Relaxed structures: amorphous Si11As6Se83

A learned potential made each cell by melting and quenching, and DFT then relaxed it at 0 K.

A cell of the glass, with its volume free (6 As, 83 Se and 11 Si atoms), relaxed in r2SCAN+rVV10:
100
Lattice="14.5837 0 0 0 14.5837 0 0 0 14.5837" pbc="T T T"
Si 0.954 4.238 0.01
Se 6.071 9.363 0.011
Se 11.908 12.113 0.142
Si 7.87 0.915 0.362
Se 2.866 3.118 0.577
Se 6.02 5.604 0.649
Se 13.682 8.358 0.994
Se 5.724 0.88 1.188
Se 4.946 7.571 1.225
Se 1.488 1.314 1.269
Se 2.712 10.002 1.509
Se 5.876 10.97 1.669
Se 14.175 4.509 1.828
Se 8.187 11.689 1.97
Se 9.245 0.541 2.131
Se 11.894 8.953 2.5
Se 12.794 1.089 2.687
Si 0.036 2.449 2.654
Se 7.177 4.98 2.69
Se 1.82 11.833 2.804
Se 2.915 5.629 2.864
Se 8.498 8.197 3.091
As 7.668 13.679 3.247
Se 1.903 7.505 3.845
Se 12.878 12.466 3.845
Se 11.244 5.589 3.918
As 6.757 6.869 4.108
Se 3.706 12.402 4.091
Se 4.352 2.625 4.246
Se 12.277 7.716 4.393
As 8.814 10.032 4.606
Si 13.648 0.798 4.796
As 4.227 4.992 4.812
Se 0.589 2.493 4.892
Se 0.185 13.383 4.91
Se 9.161 13.296 5.161
Se 12.002 10.88 5.34
Se 8.174 2.343 5.387
Se 0.71 6.216 5.403
Se 12.265 4.454 5.639
Se 8.213 5.665 5.629
Se 6.595 10.427 5.618
Si 5.921 2.269 5.851
Se 11.951 0.754 6.328
Se 3.185 11.931 6.313
Si 8.049 0.28 6.369
Se 5.753 0.08 6.473
Se 2.55 5.324 6.572
Se 3.176 9.539 6.596
Se 9.576 8.933 6.706
Se 12.157 12.068 7.377
Se 10.791 4.229 7.505
Si 7.693 9.866 7.53
Se 5.381 3.642 7.606
Se 14.123 8.802 7.561
As 7.128 5.389 7.747
Se 5.413 7.056 7.665
Se 13.153 1.55 8.215
Se 2.055 0.127 8.347
Se 9.158 0.186 8.366
Se 1.737 9.348 8.379
Se 12.649 10.151 8.706
Se 6.501 8.644 9.023
As 8.734 2.443 9.129
Se 8.366 11.393 9.11
Se 14.455 14.391 9.084
Se 11.407 5.757 9.21
Se 6.49 12.862 9.457
Se 9.594 7.183 9.606
Se 4.559 11.616 9.591
Se 2.816 1.973 9.665
Se 2.385 5.62 10.095
Se 0.099 6.15 10.232
Se 6.83 2.073 10.598
Se 3.438 7.654 10.732
Se 10.283 2.214 10.983
Se 11.577 12.927 11.021
Se 6.476 5.368 11.245
Se 8.603 6.286 11.576
Se 4.588 10.674 11.767
Se 2.677 1.45 11.896
Se 13.126 9.67 12.102
Se 4.73 0.181 12.221
Si 8.422 1.7 12.192
Se 4.947 6.832 12.319
Se 12.352 0.119 12.442
Si 14.296 5.53 12.388
Se 9.53 10.196 12.5
Si 11.537 11.269 12.622
Se 14.448 3.282 12.811
Se 2.816 11.892 12.794
Se 12.135 6.114 12.907
Se 8.253 14.189 13.112
Si 12.331 8.248 13.71
Se 1.329 6.352 13.793
Se 13.672 13.423 13.863
Se 8.37 2.98 14.084
Se 1.595 10.335 14.065
Se 10.168 8.826 14.347
Se 4.57 13.901 14.355

A cell of the glass, with its volume free (6 As, 83 Se and 11 Si atoms), relaxed in r2SCAN+rVV10:
100
Lattice="14.4839 0 0 0 14.4839 0 0 0 14.4839" pbc="T T T"
Se 5.324 4.728 0.026
Si 6.248 9.265 0.131
Se 9.96 10.345 0.307
Se 3.364 3.46 0.393
Se 1.799 11.566 0.777
Se 7.371 7.467 0.936
Se 9.715 14.447 0.875
Si 2.318 13.792 1.039
Se 4.508 14.334 0.996
Se 12.695 12.583 1.245
Se 6.46 11.27 1.279
Se 12.525 1.91 1.581
Se 0.389 7.19 1.557
Se 7.888 1.074 1.832
Se 0.022 3.23 2.006
Se 8.486 3.346 2.025
Si 0.23 12.223 2.292
Se 10.588 9.626 2.488
Se 2.484 6.581 2.63
As 5.697 7.726 2.703
Se 4.72 11.125 2.832
Se 11.797 5.575 2.851
Si 12.015 11.344 3.014
Se 1.22 14.147 3.029
Se 5.561 5.476 3.501
Se 9.652 5.961 3.925
Se 14.073 10.722 3.879
Se 4.931 1.576 3.995
Se 7.258 8.865 4.149
Si 9.199 3.722 4.174
Se 2.938 8.22 4.237
Se 0.056 3.412 4.352
Se 10.97 12.782 4.489
Si 12.435 4.252 4.586
Se 10.998 2.476 4.863
Se 5.828 10.585 4.872
Se 3.801 3.316 5.339
Se 5.795 0.022 5.416
Se 6.979 5.83 5.401
Se 13.399 7.265 5.568
Se 9.602 11.193 5.572
Se 11.26 9.396 5.725
Se 7.633 3.604 5.845
Se 8.15 0.336 5.867
Se 2.537 7.026 6.224
Se 12.29 5.397 6.561
Se 1.23 13.371 6.858
Se 0.579 7.99 7.045
Se 3.363 1.943 7.146
Se 13.891 0.311 7.209
Se 5.983 8.773 7.464
Se 3.089 10.866 7.541
Se 9.07 7.109 7.715
Se 12.192 13.293 7.813
Si 10.599 8.828 7.851
Se 8.386 0.126 8.217
Se 0.737 4.211 8.187
Se 9.907 10.82 8.706
Se 4.959 2.652 8.779
Si 4.765 10.078 8.862
Se 12.35 7.92 9.03
As 1.923 12.454 9
Se 6.134 5.729 9.079
Se 8.365 2.141 9.322
As 7.343 7.83 9.254
Se 10.644 3.013 9.422
Se 3.608 14.137 9.441
As 1.519 2.338 9.524
Se 6.319 11.605 9.569
Se 11.661 14.04 10.003
As 13.982 4.986 10.121
Se 10.08 5.026 10.376
Se 13.91 10.494 10.437
Se 3.459 3.302 10.538
Se 1.426 6.408 10.528
Se 3.981 8.681 10.496
Si 4.988 12.983 10.815
Si 12.098 9.214 10.911
Se 9.964 9.991 10.987
Se 6.575 4.707 11.116
Se 13.671 14.023 11.182
Se 0.176 3.06 11.416
Se 6.342 0.081 11.743
Se 8.391 13.298 12.016
Si 4.632 9.873 12.319
Se 3.598 11.909 12.272
Se 13.813 11.959 12.286
Se 0.882 7.73 12.373
Se 6.912 9.879 12.53
Se 5.059 5.946 12.557
Se 9.787 4.651 12.704
Se 12.393 8.102 12.899
Se 9.718 0.421 13.025
Se 11.996 4.64 13.492
As 3.853 1.408 13.692
Se 10.123 8.334 13.67
Se 1.574 0.587 13.767
Se 12.609 2.357 13.805
Se 0.733 6.011 14.108
Se 4.014 8.79 14.23

A cell of the glass, with its volume free (6 As, 83 Se and 11 Si atoms), relaxed in r2SCAN+rVV10:
100
Lattice="14.7027 0 0 0 14.7027 0 0 0 14.7027" pbc="T T T"
Se 6.68 6.556 0.093
Se 8.876 2.316 0.329
Se 7.074 13.405 0.521
Se 14.082 7.553 0.666
Se 1.581 8.261 0.986
Se 13.347 1.795 1.158
Se 10.173 8.993 1.385
Si 4.827 11.001 1.512
Se 7.066 11.253 1.49
Se 1.754 4.02 1.555
Se 5.534 5.159 1.6
Se 4.718 8.721 1.64
Se 2.01 0.3 1.664
Si 0.676 2.09 2.121
Se 9.121 5.464 2.696
Se 3.236 11.977 2.854
Se 1.885 6.945 3.01
Se 13.637 12.082 3.042
Se 9.965 3.312 3.275
Se 10.91 9.798 3.48
As 6.914 5.158 3.604
Se 0.077 10.15 3.734
Se 5.979 14.123 3.668
Se 12.172 3.581 3.874
As 2.077 4.151 3.945
Si 5.021 8.561 3.92
Se 4.138 2.855 4.04
Se 0.024 13.764 4.226
Se 8.228 14.423 4.155
Se 7.001 7.482 4.285
Se 0.505 2.341 4.377
Se 8.934 10.453 4.555
Se 2.919 8.132 4.752
Si 3.959 11.818 5.013
Se 12.446 7.601 5.063
Se 5.682 10.341 5.228
Se 9.127 12.609 5.411
Se 13.621 9.499 5.7
Se 4.719 13.879 5.68
Se 13.916 5.911 5.984
Si 4.319 3.375 6.239
Se 12.287 4.308 6.191
Se 10.723 1.152 6.338
Se 8.72 4.778 6.44
Se 2.169 11.296 6.363
Se 13.78 13.574 6.42
Se 4.978 5.505 6.732
Se 13.019 1.025 6.872
Se 6.053 2.134 7.054
Se 1.614 1.133 7.239
Se 2.339 3.401 7.354
Si 6.753 4.256 7.483
Se 7.843 8.168 8.045
Se 10.949 10.208 7.958
Se 7.203 13.276 8.001
Si 8.726 6.07 8.318
Se 9.633 1.285 8.391
Se 3.265 11.669 8.421
Se 10.821 6.581 9.034
Se 4.538 9.765 8.954
Se 14.314 11.409 9.023
Se 1.251 7.885 9.05
Si 9.791 8.658 9.107
Se 9.197 13.77 9.104
Se 1.857 0.565 9.495
Se 7.336 4.777 9.619
Se 5.549 13.992 9.641
As 12.079 11.071 9.976
Si 0.206 9.56 10.208
Se 6.497 1.282 10.321
Si 3.003 8.692 10.296
Se 12.924 14.655 10.414
Se 14.673 1.52 10.52
Se 7.883 10.971 10.678
Se 12.869 9.075 11.115
Se 9.505 9.323 11.295
Se 4.344 7.212 11.4
Se 2.284 4.146 11.535
Se 1.837 10.035 11.738
Se 10.388 3.724 11.781
Se 8.019 0.54 11.959
Se 13.581 5.88 12.083
Se 13.505 13.113 12.092
As 11.128 6.007 12.26
Se 6.285 10.683 12.39
Se 2.573 6.163 12.621
Se 3.163 0.677 12.729
Se 3.721 2.889 13.025
Se 7.284 5.146 13.024
As 5.775 12.892 13.213
Si 9.255 4.182 13.711
Se 10.447 11.943 13.716
Se 14.488 1.844 13.783
Se 6.992 1.537 13.877
Se 12.123 13.531 13.966
As 1.27 14.625 14.109
Se 3.912 11.698 14.222
Se 14.286 5.458 14.254
Se 11.526 9.946 14.47
Se 10.699 5.675 14.635

A cell of the glass, with its volume free (6 As, 83 Se and 11 Si atoms), relaxed in r2SCAN+rVV10:
100
Lattice="14.5886 0 0 0 14.5886 0 0 0 14.5886" pbc="T T T"
Se 3.411 1.695 0.433
Se 5.587 9.042 0.656
Se 0.842 6.949 0.823
Se 8.187 5.002 1.021
Se 8.883 7.256 0.978
Se 0.191 14.187 1.02
Se 6.985 1.911 1.127
Se 2.832 11.357 1.096
Se 11.946 5.417 1.174
Se 7.713 14.224 1.301
Se 3.271 3.921 1.387
Si 14.209 5.093 1.406
Se 10.718 1.981 1.774
Se 10.868 12.817 1.915
Se 14.04 10.099 2.097
Se 7.27 8.465 2.176
Si 9.635 0.093 2.488
Si 0.409 8.101 2.74
Si 1.507 10.809 2.879
Se 8.16 4.302 3.241
As 13.998 13.514 3.25
Se 14.373 1.273 3.605
Se 0.039 4.724 3.613
Se 10.262 3.236 3.723
Se 5.519 0.047 3.837
Se 4.803 5.712 3.784
Se 2.313 8.88 3.781
Se 13.65 6.881 4.171
Se 5.58 10.789 4.155
Se 9.733 7.115 4.272
Se 1.38 12.522 4.364
Se 3.073 2.447 4.486
Se 10.251 9.39 4.512
Se 9.285 0.324 4.719
Se 8.629 12.6 4.712
Si 6.356 12.814 4.884
Se 12.55 9.626 5
Si 4.47 4.04 5.287
Se 12.871 1.817 5.383
Se 5.737 7.264 5.404
As 3.977 0.488 5.634
Se 6.493 3.208 5.984
Se 9.112 6.45 6.433
As 4.93 10.518 6.466
Se 13.088 14.483 6.666
Se 0.838 0.29 7.033
Se 3.335 4.896 7.076
Se 11.209 5.503 7.144
Se 5.612 12.779 7.05
Se 5.434 1.558 7.276
Se 12.808 9.082 7.282
Si 4.883 6.504 7.427
Se 6.924 9.408 7.353
Se 14.266 4.362 7.849
Se 9.833 13.552 7.899
Se 1.509 11.391 8.138
Se 10.518 3.521 8.177
Se 12.598 11.171 8.284
Se 10.195 11.309 8.353
Se 6.691 5.702 8.65
Se 3.733 8.039 8.659
Si 1.258 13.562 8.803
Se 0.856 6.008 9.06
As 2.685 2.145 9.306
Si 5.736 8.964 9.26
Se 13.693 2.765 9.505
Se 3.268 14.33 9.528
As 10.292 0.02 10.07
Se 8.014 0.78 10.284
Se 10.866 7.993 10.333
Se 1.591 10.489 10.347
Se 14.134 13.623 10.329
Se 6.912 7.362 10.388
Se 10.763 3.991 10.478
Se 5.158 10.788 10.478
Se 13.133 8.538 10.575
Se 7.429 11.566 10.791
Se 4.411 2.549 10.942
Se 0.976 2.639 10.912
Se 4.533 4.889 11.009
Se 14.286 6.524 11.005
Se 8.586 4.282 11.338
Se 10.28 12.503 11.298
Si 0.781 12.213 11.639
Se 8.324 2.11 12.19
As 7.527 9.892 12.544
Se 10.144 7.759 12.552
Se 3.062 5.652 12.664
Se 2.332 13.459 12.789
Se 14.344 11.13 13.344
Se 9.372 13.474 13.272
Se 12.068 5.092 13.425
Se 9.8 9.947 13.359
Se 12.902 2.918 13.5
Se 5.463 1.796 13.952
Se 6.318 11.046 14.279
Si 1.239 12.462 14.521
Se 11.356 13.937 14.484
Se 0.395 3.45 14.572
Se 4.419 5.347 14.569

A cell of the glass, with its volume free (6 As, 83 Se and 11 Si atoms), relaxed in r2SCAN+rVV10:
100
Lattice="14.5253 0 0 0 14.5253 0 0 0 14.5253" pbc="T T T"
Si 12.518 1.979 0.232
Se 8.458 7.252 0.311
Se 10.654 3.26 0.546
Se 1.2 4.819 0.598
Se 12.483 9.394 0.969
Se 4.972 0.888 1.302
Se 7.04 3.691 1.365
Si 4.01 9.409 1.431
Se 1.802 8.949 1.869
Se 4.569 11.546 1.941
Se 8.71 12.994 1.92
Si 3.895 2.828 1.965
Si 13.253 14.26 1.986
Se 7.147 1.451 2.068
Se 13.308 1.987 2.364
Se 0.77 13.278 2.376
Se 4.943 7.833 2.811
Se 5.394 4.233 2.982
Se 13.04 8.403 3.007
Se 9.764 10.619 2.991
Se 2.006 2.756 3.244
As 2.668 7.127 3.241
Se 11.837 4.881 3.392
Se 7.488 10.127 3.434
Se 11.116 7.104 3.47
Se 12.005 13.163 3.532
As 3.328 11.431 4.042
Si 14.144 12.943 4.339
Se 3.717 13.751 4.614
Se 8.528 4.523 4.656
Se 7.865 8.228 4.78
Se 10.646 10.639 5.214
Se 0.051 10.898 5.231
Se 7.566 13.333 5.227
Se 2.729 2.18 5.423
Se 2.724 7.968 5.506
Se 10.158 1.153 5.578
Se 12.142 4.253 5.671
Se 4.997 10.695 5.652
Se 0.052 0.014 5.905
Si 5.404 12.937 5.904
Si 10.024 3.416 5.983
Se 0.848 4.932 6.093
Se 0.561 7.273 6.087
Se 3.852 4.036 6.276
Si 9.149 9.262 6.376
Si 7.371 4.36 6.626
As 8.073 0.657 6.703
Se 5.829 2.681 6.654
Se 10.218 7.322 6.996
Se 6.311 6.295 7.148
Si 14.054 11.537 7.38
Se 12.947 13.546 7.382
Se 8.28 10.618 7.909
Se 9.077 3.758 8.044
Se 5.335 13.588 8.088
Se 0.897 4.067 8.276
Se 12.595 10.06 8.333
Se 1.585 11.317 8.304
Se 3.207 0.112 8.407
Se 6.034 9.602 8.604
Se 13.206 3.384 8.657
Se 9.342 14.364 8.666
Se 3.57 8.557 8.988
Se 5.412 5.283 9.144
Se 11.133 11.731 9.158
Se 10.087 7.447 9.362
Se 3.839 1.952 9.694
Se 12.307 6.979 9.932
Si 4.855 7.224 10.216
Se 7.828 14.379 10.409
Se 12.438 4.699 10.465
Se 6.709 8.495 10.667
As 1.096 11.242 10.681
Se 0.735 8.821 10.812
Se 7.371 3.097 11.076
Se 3.458 11.378 11.117
Se 7.291 12.072 11.099
Se 11.911 12.449 11.263
As 4.742 0.587 11.477
Se 9.469 2.296 11.773
Se 3.795 6.087 11.916
Se 9.806 9.448 12.163
Se 11.975 10.334 12.355
Se 5.792 2.421 12.695
Se 2.756 0.184 12.768
Se 10.333 4.149 12.926
Se 13.916 2.368 13.015
Se 0.006 4.658 13.139
Se 0.855 8.436 13.107
Se 7.035 6.275 13.239
Se 3.266 12.44 13.196
Se 6.878 12.641 13.276
Se 4.752 9.156 13.832
Se 13.209 7.815 13.897
As 4.77 6.735 14.017
Se 8.564 9.499 14.169
Se 9.104 12.994 14.225
Se 12.367 14.207 14.417
Se 3.161 3.579 14.455

A cell of the glass, with its volume free (6 As, 83 Se and 11 Si atoms), relaxed in r2SCAN+rVV10:
100
Lattice="14.6081 0 0 0 14.6081 0 0 0 14.6081" pbc="T T T"
Se 4.836 9.192 0.048
Se 6.665 1.8 0.146
Se 14.116 6.99 0.247
Se 7.738 7.494 0.19
Se 11.38 2.38 0.373
Si 0.009 11.997 0.552
Se 13.33 13.883 0.596
Si 8.651 12.325 0.737
Se 2.197 12.417 1.237
Se 12.394 5.966 1.399
Se 2.845 2.75 1.709
Se 13.407 10.413 1.685
Se 5.016 5.205 2.103
Se 0.901 1.442 2.183
Se 8.538 10.561 2.188
Se 8.459 14.067 2.198
Se 13.562 4.029 2.262
Se 2.943 5.869 2.983
Se 3.344 8.122 3.566
Si 8.087 12.293 3.605
Se 5.987 1.982 3.914
Se 6.263 4.286 3.931
Si 14.045 10.501 3.858
Se 6.803 7.649 4.024
Se 9.786 2.273 4.091
Se 11.729 1.096 4.208
Se 14.304 4.637 4.338
Se 1.267 11.792 4.279
Se 14.431 8.289 4.423
Se 5.966 12.32 4.476
Se 2.957 0.003 4.902
Se 10.554 4.537 4.862
Se 12.521 11.428 5.287
Se 4.047 1.981 5.368
Se 4.796 7.857 5.358
Se 8.237 8.828 5.404
Se 12.44 7.847 5.541
Se 9.258 12.299 5.558
Se 12.506 4.076 5.92
Si 14.425 12.47 5.967
Se 14.241 0.129 6.058
As 11.834 0.076 6.435
Si 7.15 12.477 6.426
Se 2.561 4.705 6.625
Se 3.641 13.09 6.621
As 9.3 7.163 6.824
Se 1.302 2.823 7.061
Se 7.282 5.965 7.373
Se 0.927 6.233 7.468
Se 2.353 8.09 7.644
Se 13.256 8.525 7.69
Se 7.146 14.372 7.714
Se 11.474 1.955 7.899
Se 8.154 3.827 7.929
Se 6.366 10.958 7.96
Se 0.5 11.572 7.953
Se 2.1 13.287 8.35
Se 9.608 8.889 8.517
Se 4.14 7.27 8.924
Si 11.581 7.925 9.112
Se 2.027 2.404 9.331
Se 11.399 5.642 9.304
Si 6.748 12.771 9.309
Se 10.2 0.7 9.451
Se 5.264 2.419 9.638
Se 7.34 3.544 10.093
Se 13.016 13.276 10.373
Se 8.699 12.524 10.491
Se 4.891 13.246 10.541
Se 0.182 1.949 10.657
Se 9.625 5.848 10.823
Se 12.346 8.873 11.043
As 3.281 7.638 11.127
Se 14.371 7.635 11.148
Se 3.669 10.021 11.068
Se 0.376 14.263 11.216
Se 11.526 0.27 11.316
As 5.609 0.814 11.415
Se 7.154 9.296 11.393
Se 5.298 6.485 11.989
Si 8.097 11.176 12.248
Se 3.489 1.032 12.58
As 3.659 3.393 12.572
Se 14.124 5.916 12.686
Se 10.693 5.916 12.997
Se 9.884 2.557 13.145
Se 14.598 10.979 13.1
Si 6.263 8.174 13.187
Se 10.013 10.374 13.176
Si 3.364 10.31 13.3
Se 8.356 0.808 13.401
Se 5.947 3.635 13.486
Se 3.25 12.554 13.723
Se 13.437 2.603 13.847
Se 6.908 12.323 13.832
Se 8.682 5.441 14.047
Se 1.446 9.313 13.975
Se 10.606 12.429 14.185
Se 2.217 3.994 14.419
As 0.404 0.832 14.518
